Relaxed structures from a DFT study of interstitial H near the interface of amorphous Al2O3 on amorphous In3GaZn2O8

They can include metastable forms and reference structures, such as a clean host or a free molecule. Learned potentials proposed many of the starting structures, and made any amorphous part.

A periodic cell (Al52Ga10HIn30O158Zn20, net moment 1 μB), relaxed in r2SCAN:
271
Lattice="11 0 0 0 11 0 0 0 26.1985" pbc="T T T"
O 0.322 10.047 0.173
In 8.218 3.558 0.302
O 7.591 9.565 0.26
In 2.578 3.691 0.713
O 5.525 7.242 0.652
O 9.255 5.117 1.04
Ga 5.727 5.327 1.026
Zn 4.209 0.22 1.138
Zn 7.568 0.469 1.093
O 5.98 3.231 1.1
In 3.441 7.464 1.109
O 1.291 7.687 1.115
In 9.4 9.023 1.096
O 3.852 5.226 1.41
In 0.117 5.946 1.44
O 9.057 2.11 1.592
Zn 10.989 2.248 1.606
O 3.294 9.643 1.784
Zn 1.341 9.791 1.942
O 3.348 1.979 1.956
O 5.936 0.271 2.255
O 0.986 3.818 2.26
O 9.429 7.433 2.411
O 8.839 10.521 2.549
O 0.834 0.705 2.61
O 6.513 5.636 2.742
Zn 8.447 5.672 2.722
In 5.399 2.252 2.803
O 3.84 7.214 3.184
Zn 4.136 5.208 3.438
Ga 2.345 1.46 3.478
Zn 8.878 2.685 3.466
O 0.538 6.404 3.592
O 0.237 9.352 3.618
In 4.163 9.3 3.714
Ga 10.262 10.967 3.675
O 7.177 1.953 3.967
O 9.419 4.449 4.003
Ga 10.198 7.658 4.12
O 6.133 8.905 4.107
O 4.752 3.571 4.246
In 7.204 10.689 4.159
O 3.54 0.269 4.299
In 0.631 4.31 4.32
Zn 2.233 7.03 4.355
O 10.059 1.533 4.575
In 6.452 6.874 4.588
O 2.622 5.205 4.803
O 1.809 2.503 4.9
O 8.55 7.125 5.025
O 2.882 8.603 5.306
Zn 1.149 9.451 5.397
O 8.954 10.188 5.437
In 6.329 2.873 5.67
O 6.875 4.988 5.695
O 10.862 8.03 5.898
O 6.36 0.442 5.994
Zn 4.315 0.467 6.067
In 8.975 4.957 6.077
In 3.157 3.869 6.212
O 0.112 4.804 6.297
O 5.171 6.933 6.265
In 9.181 1.058 6.465
Zn 1.223 1.545 6.554
O 4.525 2.337 6.616
O 8.146 2.941 6.768
In 8.921 8.395 6.856
O 1.178 10.615 6.878
Zn 0.4 6.513 7.106
In 3.882 8.2 7.194
Zn 5.885 5.485 7.33
O 10.644 1.971 7.513
O 4.304 10.262 7.627
O 9.387 6.399 7.667
O 2.141 2.821 7.755
O 1.783 7.712 7.921
O 7.199 8.723 7.975
In 6.441 10.736 8.025
O 4.19 4.706 8.069
Ga 0.948 9.436 8.247
O 8.38 0.528 8.363
In 4.013 2.531 8.715
O 10.185 9.125 8.799
O 5.962 1.695 8.918
In 7.794 2.761 8.872
O 6.842 4.813 8.928
In 0.391 3.008 9.109
Zn 8.655 5.582 9.267
O 4.4 7.998 9.283
O 9.461 3.837 9.729
Zn 2.273 7.481 9.869
In 6.589 8.144 9.926
O 1.826 9.632 9.867
In 3.964 10.097 9.886
O 3.261 1.069 10.017
In 4.833 5.206 10.058
In 9.272 0.053 10.173
O 6.093 10.191 10.196
O 10.854 1.334 10.394
O 1.831 3.726 10.416
O 8.516 7.176 10.431
Ga 10.166 8.031 10.361
Zn 1.494 0.424 10.676
O 4.641 3.245 10.724
O 0.532 6.883 10.667
Zn 5.969 1.636 10.929
O 7.965 1.661 10.879
O 3.212 6.289 11.09
O 6.033 6.473 11.19
O 9.866 9.5 11.531
Ga 3.01 2.732 11.569
In 9.253 2.937 11.867
In 1.433 5.286 11.88
O 3.744 9.531 12.015
Zn 7.881 6.364 12.166
O 2.106 1.278 12.333
In 4.502 7.474 12.31
O 10.833 4.018 12.485
O 5.306 1.233 12.687
O 7.991 4.519 12.658
O 6.261 8.58 12.68
Zn 5.528 10.35 12.776
O 2.898 4.05 12.866
O 10.015 1.393 13.308
Ga 9.925 8.949 13.307
O 8.708 7.546 13.523
Ga 0.836 1.443 13.609
In 2.456 9.477 13.641
O 0.627 8.373 13.744
O 3.398 7.547 14.011
O 0.932 5.648 14.083
Ga 5.89 2.035 14.208
Al 10.958 4.22 14.214
O 5.67 3.885 14.261
Al 7.5 4.197 14.316
Zn 3.836 4.475 14.379
O 7.697 2.404 14.495
In 7.142 8.534 14.577
O 1.299 10.945 14.578
O 6.351 10.48 14.671
O 0.928 2.865 14.764
O 9.394 9.915 14.824
Al 0.755 7.099 14.97
In 9.157 1.074 15.222
O 9.475 4.46 15.179
O 7.28 5.688 15.38
O 3.071 9.411 15.728
Al 3.638 7.659 15.848
O 5.24 1.583 15.939
O 4.038 5.785 15.893
O 10.213 7.264 15.882
O 5.617 7.698 15.932
Al 8.956 6.004 15.995
O 1.924 6.927 16.248
Al 6.146 0.081 16.291
O 3.001 3.545 16.288
Al 9.76 8.968 16.317
Al 1.813 10.54 16.263
Al 5.752 5.872 16.392
Al 1.226 2.654 16.526
O 8.076 8.453 16.63
O 10.389 2.066 16.722
Al 2.369 5.218 16.683
O 7.832 0.4 16.799
O 2.062 1.153 16.879
O 0.275 9.746 16.939
Al 4.53 2.889 16.951
O 0.645 4.349 17.028
O 5.711 4.207 17.236
Al 9.762 3.637 17.318
O 5.489 9.871 17.392
Al 6.519 8.296 17.483
O 8.875 5.225 17.592
O 8.023 2.93 17.788
O 3.852 7.779 17.866
O 6.588 6.442 17.97
Al 7.243 4.492 18.12
O 2.573 10.287 18.235
Al 7.905 1.279 18.326
Al 4.069 9.437 18.328
O 4.182 2.061 18.449
O 2.535 5.335 18.442
Al 2.525 1.165 18.708
Al 0.815 9.664 18.675
O 1.418 2.614 18.784
Al 2.676 7.001 18.927
O 10.186 3.545 19.144
Al 1.076 4.416 19.055
O 6.45 0.671 19.151
O 1.301 8.046 19.165
O 6.797 8.598 19.24
O 10.124 9.145 19.272
O 9.297 0.945 19.371
O 0.025 5.81 19.445
Al 10.861 1.907 19.509
O 0.756 0.255 19.558
Al 7.184 6.868 19.686
O 7.463 4.795 19.875
Al 9.41 5.085 19.914
Al 10.631 7.49 19.903
Al 5.046 1.616 19.956
O 8.895 6.861 20.032
O 4.502 9.434 20.128
Al 6.35 10.072 20.253
Al 9.451 10.412 20.253
O 3.314 0.954 20.413
O 3.381 6.851 20.541
O 5.863 2.924 20.942
O 1.811 4.366 20.889
O 5.894 6.472 20.864
O 7.939 10.25 21.054
O 0.414 1.961 21.26
Al 6.108 4.721 21.308
Al 4.774 7.837 21.276
O 5.549 0.449 21.374
Al 0.926 0.253 21.465
O 2.046 9.88 21.55
Al 3.763 10.548 21.466
O 9.81 4.672 21.604
Al 2.9 5.561 21.632
O 0.101 7.494 21.626
O 10.381 10.465 21.738
O 6.094 8.856 21.974
Al 1.344 3.153 22.074
O 4.331 4.664 22.203
Al 6.459 1.79 22.265
Al 1.666 8.202 22.374
Al 0.055 5.796 22.504
O 3.579 8.305 22.588
Al 7.493 9.61 22.629
O 8.124 2.349 22.673
O 7.139 4.923 22.832
O 1.83 6.351 22.801
O 2.752 2.499 23.011
Al 8.799 4.165 22.983
O 0.607 4.087 23.331
O 3.964 10.95 23.276
O 1.038 0.521 23.442
O 8.895 8.872 23.419
Al 10.338 9.934 23.384
Al 4.122 3.505 23.525
O 7.026 0.123 23.557
O 5.556 2.469 23.665
O 9.714 5.899 23.723
O 0.694 8.854 23.85
Al 2.679 0.95 23.86
O 4.899 6.454 24.14
Al 8.446 1.453 24.197
Al 6.478 5.832 24.233
Al 4.101 7.963 24.221
Al 5.406 10.836 24.339
Al 9.147 7.376 24.405
O 9.774 0.289 24.5
O 9.353 3.358 24.594
O 5.355 9.142 24.825
O 7.464 7.184 24.866
Al 0.093 3.772 24.964
Al 0.448 0.536 25.264
O 3.955 3.401 25.302
O 2.773 8.219 25.354
O 2.368 0.403 25.558
O 7.412 1.799 25.609
Al 5.621 2.551 25.583
O 6.577 4.7 25.576
Al 0.939 8.386 25.613
H 2.634 10.465 25.58
O 5.03 0.832 25.72
O 0.525 2.225 25.825
O 10.202 7.75 25.754
Al 6.517 8.315 25.889
O 1.01 4.877 25.989

A periodic cell (Al52Ga10HIn30O158Zn20, net moment 1 μB), relaxed in r2SCAN:
271
Lattice="11 0 0 0 11 0 0 0 26.1985" pbc="T T T"
O 0.312 10.057 0.198
In 8.204 3.561 0.343
O 7.607 9.549 0.254
In 2.545 3.742 0.648
O 5.519 7.239 0.593
Zn 3.542 0.399 0.784
O 9.249 5.138 1.031
Ga 5.723 5.32 1.049
Zn 7.499 0.413 1.133
In 3.428 7.438 1.123
O 1.297 7.73 1.134
In 9.442 9.049 1.081
O 5.962 3.229 1.162
O 3.841 5.239 1.391
In 0.105 5.995 1.44
O 9.027 2.132 1.634
Zn 10.948 2.362 1.649
O 3.288 9.685 1.7
O 3.269 2.058 1.902
Zn 1.339 9.739 1.959
O 0.975 3.923 2.251
O 5.978 0.149 2.379
O 9.457 7.453 2.404
O 8.869 10.524 2.531
O 0.84 0.765 2.578
O 6.519 5.682 2.731
Zn 8.452 5.706 2.729
In 5.336 2.094 2.799
O 3.908 7.258 3.165
Zn 4.141 5.19 3.428
Ga 2.325 1.537 3.474
Zn 8.849 2.721 3.503
Ga 10.303 0.038 3.593
O 0.579 6.481 3.605
O 0.24 9.404 3.623
In 4.259 9.435 3.575
O 7.163 1.974 3.968
O 9.429 4.484 4.004
Ga 10.204 7.697 4.127
O 3.609 0.398 4.225
O 4.728 3.525 4.175
O 6.141 8.919 4.189
In 7.233 10.7 4.19
In 0.643 4.4 4.317
Zn 2.309 7.104 4.338
O 10.038 1.532 4.58
In 6.425 6.894 4.598
O 2.654 5.263 4.808
O 1.773 2.563 4.895
O 8.551 7.133 5.011
O 2.941 8.725 5.224
Zn 1.17 9.476 5.393
O 8.906 10.184 5.503
In 6.3 2.904 5.635
O 6.854 5.012 5.685
O 10.859 8.074 5.901
Zn 4.314 0.502 6.045
O 6.349 0.481 6.007
In 8.964 4.978 6.075
In 3.123 3.914 6.234
O 0.115 4.84 6.3
O 5.13 6.923 6.268
In 9.154 1.068 6.468
Zn 1.19 1.579 6.542
O 4.501 2.38 6.603
O 8.123 2.964 6.755
In 8.9 8.416 6.853
O 1.17 10.65 6.872
Zn 0.391 6.553 7.096
In 3.882 8.26 7.147
Zn 5.863 5.493 7.332
O 10.614 2.002 7.507
O 4.288 10.308 7.619
O 9.372 6.421 7.662
O 2.118 2.834 7.756
O 1.786 7.752 7.888
O 7.171 8.735 7.973
In 6.428 10.755 8.024
O 4.17 4.713 8.08
Ga 0.933 9.465 8.236
O 8.365 0.551 8.378
In 4 2.533 8.704
O 10.174 9.143 8.799
O 5.947 1.708 8.921
In 7.782 2.773 8.862
O 6.829 4.825 8.922
In 0.37 3.022 9.107
Zn 8.641 5.598 9.26
O 4.376 8.026 9.258
O 9.443 3.853 9.734
Zn 2.281 7.489 9.837
In 6.568 8.149 9.912
O 1.809 9.649 9.86
In 3.946 10.111 9.879
O 3.24 1.083 10.014
In 4.82 5.203 10.057
In 9.253 0.06 10.183
O 6.076 10.197 10.207
O 10.832 1.351 10.4
O 1.808 3.735 10.417
O 8.508 7.189 10.43
Ga 10.162 8.042 10.354
O 0.534 6.894 10.649
Zn 1.471 0.433 10.671
O 4.626 3.247 10.726
Zn 5.957 1.653 10.93
O 7.951 1.674 10.89
O 3.203 6.295 11.077
O 6.026 6.475 11.178
O 9.866 9.503 11.538
Ga 2.989 2.735 11.559
In 9.251 2.943 11.866
In 1.419 5.297 11.876
O 3.739 9.52 12.008
Zn 7.875 6.372 12.161
O 2.095 1.277 12.329
In 4.495 7.466 12.303
O 10.821 4.026 12.503
O 5.302 1.216 12.685
O 7.99 4.528 12.68
O 6.258 8.563 12.687
Zn 5.536 10.335 12.742
O 2.884 4.054 12.856
O 10.015 1.393 13.317
Ga 9.928 8.939 13.309
O 8.709 7.538 13.53
Ga 0.837 1.43 13.613
In 2.459 9.459 13.636
O 0.628 8.36 13.752
O 3.399 7.529 14.01
O 0.939 5.638 14.092
Ga 5.883 1.996 14.213
Al 10.973 4.206 14.232
O 5.641 3.85 14.262
Al 7.445 4.176 14.307
Zn 3.81 4.452 14.381
O 7.688 2.396 14.501
In 7.145 8.532 14.578
O 1.307 10.929 14.574
O 6.346 10.473 14.669
O 0.944 2.848 14.772
O 9.397 9.904 14.831
Al 0.759 7.087 14.98
In 9.159 1.066 15.224
O 9.526 4.425 15.262
O 7.288 5.647 15.393
O 3.084 9.393 15.727
Al 3.642 7.64 15.845
O 5.24 1.56 15.95
O 4.042 5.768 15.894
O 10.216 7.247 15.89
O 5.625 7.677 15.933
Al 8.961 5.986 16.012
Al 6.145 0.058 16.294
O 3.01 3.528 16.29
O 1.932 6.914 16.256
Al 9.766 8.952 16.32
Al 1.823 10.518 16.253
Al 5.752 5.851 16.398
Al 1.245 2.633 16.536
O 8.081 8.434 16.634
O 10.406 2.04 16.733
Al 2.379 5.206 16.693
O 7.832 0.379 16.794
O 2.08 1.126 16.876
O 0.295 9.716 16.933
Al 4.535 2.871 16.955
O 0.669 4.335 17.035
O 5.712 4.189 17.241
Al 9.775 3.638 17.269
O 5.499 9.848 17.405
Al 6.524 8.27 17.486
O 8.881 5.221 17.619
O 8.03 2.916 17.762
O 3.871 7.747 17.881
O 6.59 6.42 17.974
Al 7.249 4.47 18.116
O 2.592 10.257 18.242
Al 7.909 1.27 18.31
Al 4.082 9.402 18.342
O 4.184 2.048 18.454
O 2.554 5.31 18.454
Al 2.531 1.136 18.703
Al 0.837 9.63 18.667
O 1.43 2.592 18.772
Al 1.086 4.392 19.046
Al 2.709 6.968 18.96
O 6.454 0.661 19.147
O 10.19 3.525 19.119
O 1.33 8.019 19.182
O 6.8 8.571 19.248
O 10.14 9.113 19.251
O 9.292 0.914 19.358
O 0.04 5.786 19.433
O 0.762 0.24 19.519
Al 10.855 1.886 19.468
Al 7.195 6.84 19.686
O 7.465 4.763 19.875
Al 9.42 5.062 19.883
Al 10.644 7.461 19.892
Al 5.039 1.585 19.954
O 8.905 6.838 20.02
O 4.53 9.391 20.15
Al 6.352 10.064 20.226
Al 9.44 10.372 20.228
O 3.331 0.908 20.404
O 3.428 6.796 20.57
O 5.883 2.886 20.939
O 1.814 4.337 20.903
O 5.923 6.44 20.883
O 7.928 10.207 21.034
O 0.398 1.94 21.229
Al 6.126 4.687 21.307
Al 4.816 7.803 21.323
Al 0.899 0.229 21.41
O 5.567 0.402 21.372
O 2.015 9.857 21.508
Al 3.739 10.492 21.469
O 9.813 4.664 21.585
O 0.106 7.459 21.613
Al 2.922 5.508 21.656
O 10.36 10.443 21.707
Al 1.31 3.123 22.075
O 6.112 8.8 22.097
Al 6.536 1.733 22.195
O 4.344 4.574 22.236
Al 1.642 8.188 22.358
Al 0.068 5.78 22.489
O 3.559 8.343 22.56
Al 7.542 9.596 22.637
O 8.146 2.345 22.664
O 7.136 4.876 22.843
O 1.852 6.336 22.799
O 2.688 2.413 23.008
Al 8.808 4.166 22.966
O 0.579 4.07 23.329
O 3.911 10.925 23.267
O 0.931 0.425 23.404
O 8.972 8.935 23.443
Al 10.434 10.052 23.41
O 7.077 0.116 23.541
Al 4.113 3.34 23.488
O 5.492 2.176 23.631
O 9.727 5.91 23.709
O 0.714 8.831 23.845
Al 2.559 0.842 23.86
O 4.988 6.544 24.015
Al 5.402 0.208 24.205
Al 8.47 1.503 24.229
Al 6.511 5.829 24.225
Al 4.041 7.929 24.171
Al 9.208 7.418 24.379
O 9.778 0.348 24.572
O 9.3 3.394 24.59
O 7.497 7.211 24.82
Al 0.035 3.843 24.973
O 5.244 9.267 24.955
O 4.018 3.419 25.262
Al 0.453 0.613 25.381
O 2.787 8.105 25.354
O 2.266 0.614 25.54
O 7.378 1.825 25.61
O 6.558 4.707 25.588
Al 0.971 8.416 25.609
Al 5.611 2.558 25.689
H 4.694 9.58 25.7
O 5.036 0.825 25.805
O 10.236 7.742 25.762
O 0.38 2.329 25.887
Al 6.58 8.28 25.9
O 1.006 4.951 25.954

A periodic cell (Al52Ga10HIn30O158Zn20, charge -1), relaxed in r2SCAN:
271
Lattice="11 0 0 0 11 0 0 0 26.1985" pbc="T T T"
O 7.544 9.438 0.203
O 0.327 10.126 0.17
In 8.295 3.536 0.267
O 5.672 6.94 0.478
In 2.508 3.805 0.603
Zn 3.534 0.474 0.782
Zn 7.028 0.224 0.924
O 9.264 5.222 0.926
Ga 5.738 5.139 1.085
In 3.634 7.441 1.088
In 9.389 9.151 1.08
O 5.901 3.164 1.186
O 1.437 7.839 1.19
H 4.42 9.105 1.339
O 3.844 5.238 1.411
In 0.123 6.122 1.423
Zn 10.97 2.613 1.595
O 9.097 2.325 1.699
O 3.224 2.198 1.899
Zn 1.177 9.681 1.964
O 0.963 4.165 2.232
O 2.794 10.549 2.326
O 5.852 0.135 2.438
O 9.427 7.528 2.397
O 0.633 1.001 2.518
O 8.736 10.607 2.487
Zn 8.457 5.75 2.627
O 6.543 5.629 2.764
In 5.203 2.118 2.883
O 3.987 7.243 3.22
Ga 2.321 1.315 3.34
Ga 10.204 0.232 3.435
Zn 4.055 5.232 3.418
In 4.313 9.575 3.405
Zn 8.756 2.827 3.509
O 0.554 6.612 3.631
O 0.083 9.548 3.632
O 7.073 2.024 3.946
O 9.405 4.577 3.99
Ga 10.14 7.79 4.129
O 6.103 8.986 4.242
In 7.227 10.748 4.195
O 3.877 0.676 4.292
O 4.692 3.642 4.271
In 0.612 4.467 4.294
Zn 2.323 7.181 4.287
In 6.349 6.929 4.542
O 9.862 1.568 4.604
O 1.739 2.491 4.764
O 2.571 5.317 4.842
O 8.498 7.19 5.017
O 2.938 8.843 5.139
Zn 1.131 9.529 5.313
O 8.827 10.169 5.572
In 6.347 2.968 5.651
O 6.829 5.071 5.712
O 10.836 8.136 5.906
In 3.154 3.744 5.98
In 8.932 5.073 6.044
Zn 4.414 0.552 6.093
O 6.48 0.577 6.084
O 0.06 4.85 6.295
O 5.137 6.995 6.284
Zn 1.146 1.581 6.428
In 9.075 1.071 6.477
O 4.598 2.433 6.67
O 8.157 3.036 6.779
In 8.857 8.444 6.848
O 1.257 10.657 6.829
Zn 0.401 6.583 7.021
In 3.857 8.342 7.069
Zn 5.791 5.516 7.328
O 10.631 1.869 7.523
O 2.122 2.851 7.633
O 4.323 10.353 7.622
O 9.375 6.484 7.658
O 1.791 7.789 7.842
O 7.176 8.783 8.04
O 4.159 4.765 8.147
In 6.436 10.797 8.075
Ga 0.933 9.498 8.182
O 8.353 0.597 8.418
In 3.963 2.636 8.7
O 10.182 9.206 8.798
In 7.76 2.811 8.864
O 6.84 4.859 8.924
O 5.925 1.751 8.957
In 0.392 3.035 9.012
Zn 8.651 5.624 9.23
O 4.34 8.091 9.237
O 9.47 3.871 9.671
Zn 2.329 7.504 9.771
O 1.799 9.704 9.817
In 6.552 8.186 9.936
In 3.926 10.161 9.866
O 3.223 1.143 9.999
In 4.861 5.21 10.075
In 9.292 0.085 10.166
O 6.045 10.229 10.246
O 1.843 3.729 10.344
Ga 10.181 8.067 10.319
O 10.826 1.42 10.415
O 8.525 7.217 10.415
Zn 1.455 0.468 10.646
O 0.566 6.929 10.594
O 4.638 3.27 10.763
Zn 5.963 1.696 10.947
O 7.958 1.676 10.891
O 3.219 6.316 11.063
O 6.033 6.513 11.173
Ga 2.989 2.726 11.539
O 9.88 9.525 11.519
In 9.301 2.94 11.79
In 1.447 5.308 11.804
O 3.72 9.547 12.004
Zn 7.905 6.361 12.122
O 2.088 1.273 12.323
In 4.484 7.501 12.287
O 10.874 4.016 12.407
O 7.972 4.501 12.562
O 5.297 1.238 12.695
O 6.249 8.587 12.666
Zn 5.541 10.362 12.735
O 2.868 4.05 12.839
O 10.014 1.405 13.308
Ga 9.924 8.954 13.287
O 8.704 7.555 13.489
Ga 0.832 1.427 13.611
In 2.456 9.472 13.639
O 0.626 8.373 13.733
O 0.936 5.651 14.024
O 3.404 7.526 14.002
Al 10.977 4.214 14.133
Ga 5.881 2.049 14.208
O 5.681 3.898 14.22
Al 7.542 4.198 14.247
Zn 3.851 4.502 14.315
O 7.686 2.406 14.497
In 7.129 8.505 14.563
O 1.305 10.938 14.588
O 6.354 10.454 14.659
O 0.923 2.867 14.75
O 9.408 9.909 14.814
Al 0.757 7.079 14.942
O 9.447 4.49 14.977
In 9.133 1.065 15.209
O 7.279 5.682 15.33
O 3.06 9.374 15.718
Al 3.64 7.625 15.842
O 5.231 1.557 15.928
O 4.043 5.745 15.88
Al 8.973 5.941 15.921
O 10.207 7.232 15.85
O 5.618 7.662 15.926
O 1.921 6.878 16.224
Al 6.138 0.048 16.277
O 2.988 3.504 16.303
Al 9.76 8.938 16.294
Al 1.81 10.502 16.274
Al 5.768 5.828 16.365
Al 1.219 2.626 16.51
O 8.075 8.451 16.612
O 10.379 2.042 16.708
Al 2.37 5.178 16.68
O 7.818 0.376 16.795
O 2.04 1.118 16.893
O 0.274 9.697 16.946
Al 4.521 2.849 16.957
O 0.626 4.299 17.06
O 5.725 4.16 17.213
Al 9.768 3.556 17.419
O 5.49 9.832 17.383
O 8.875 5.131 17.497
Al 6.532 8.259 17.474
O 8.027 2.855 17.845
O 6.616 6.389 17.948
O 3.858 7.739 17.853
Al 7.259 4.435 18.1
O 2.58 10.229 18.223
Al 4.088 9.391 18.346
Al 7.9 1.197 18.354
O 2.538 5.295 18.437
O 4.19 2.002 18.452
Al 2.52 1.106 18.721
Al 0.822 9.602 18.684
O 1.414 2.562 18.813
Al 2.707 6.954 18.934
Al 1.099 4.364 19.076
O 6.459 0.571 19.189
O 10.169 3.48 19.216
O 1.313 7.976 19.158
O 6.824 8.537 19.233
O 10.145 9.082 19.302
O 9.311 0.864 19.38
Al 10.869 1.839 19.539
O 0.018 5.731 19.482
O 0.78 0.202 19.559
Al 7.201 6.803 19.673
O 7.492 4.725 19.859
Al 10.652 7.426 19.925
Al 5.047 1.508 19.956
Al 9.414 5.028 20.007
O 8.906 6.801 20.048
O 4.526 9.348 20.137
Al 6.371 9.966 20.312
Al 9.459 10.34 20.29
O 3.34 0.847 20.405
O 3.435 6.774 20.527
O 5.916 6.376 20.838
O 5.891 2.814 20.929
O 1.832 4.301 20.875
O 7.957 10.198 21.107
O 0.411 1.905 21.276
Al 6.096 4.627 21.291
Al 4.822 7.747 21.29
O 5.538 0.336 21.412
Al 0.931 0.191 21.471
O 2.041 9.812 21.539
Al 3.767 10.435 21.514
Al 2.946 5.481 21.608
O 0.143 7.414 21.635
O 9.764 4.655 21.715
O 10.395 10.399 21.756
O 6.18 8.747 21.944
Al 1.378 3.084 22.076
O 4.345 4.53 22.159
Al 6.413 1.675 22.268
Al 1.694 8.153 22.396
Al 0.16 5.751 22.546
O 3.633 8.313 22.556
O 8.108 2.131 22.686
Al 7.561 9.491 22.681
O 7.15 4.766 22.786
O 1.939 6.322 22.773
Al 8.702 3.86 22.887
O 2.766 2.371 22.957
O 0.703 4.071 23.303
O 3.941 10.876 23.338
O 0.979 0.413 23.426
Al 4.118 3.38 23.501
O 9.01 8.871 23.501
Al 10.48 10.01 23.464
O 7.008 10.971 23.64
O 5.552 2.345 23.674
Al 2.611 0.855 23.888
O 5.031 6.398 23.935
O 0.759 8.8 23.87
O 10.153 5.948 23.978
Al 8.321 1.213 24.242
Al 6.55 5.685 24.222
Al 4.137 7.839 24.174
Al 5.357 10.725 24.417
O 9.282 3.509 24.528
Al 9.324 7.365 24.481
O 9.789 0.312 24.575
O 7.604 7.03 24.783
O 5.391 9.002 24.789
Al 10.966 4.141 24.895
O 3.97 3.396 25.269
O 2.82 7.986 25.314
Al 0.45 0.741 25.398
O 6.548 4.464 25.511
O 2.267 0.74 25.565
Al 5.641 2.574 25.616
Al 1.056 8.434 25.636
O 7.416 1.73 25.669
O 5.11 0.745 25.839
O 0.345 2.5 25.816
Al 6.575 8.123 25.795
O 1.051 5.096 25.942
O 10.294 7.808 25.884
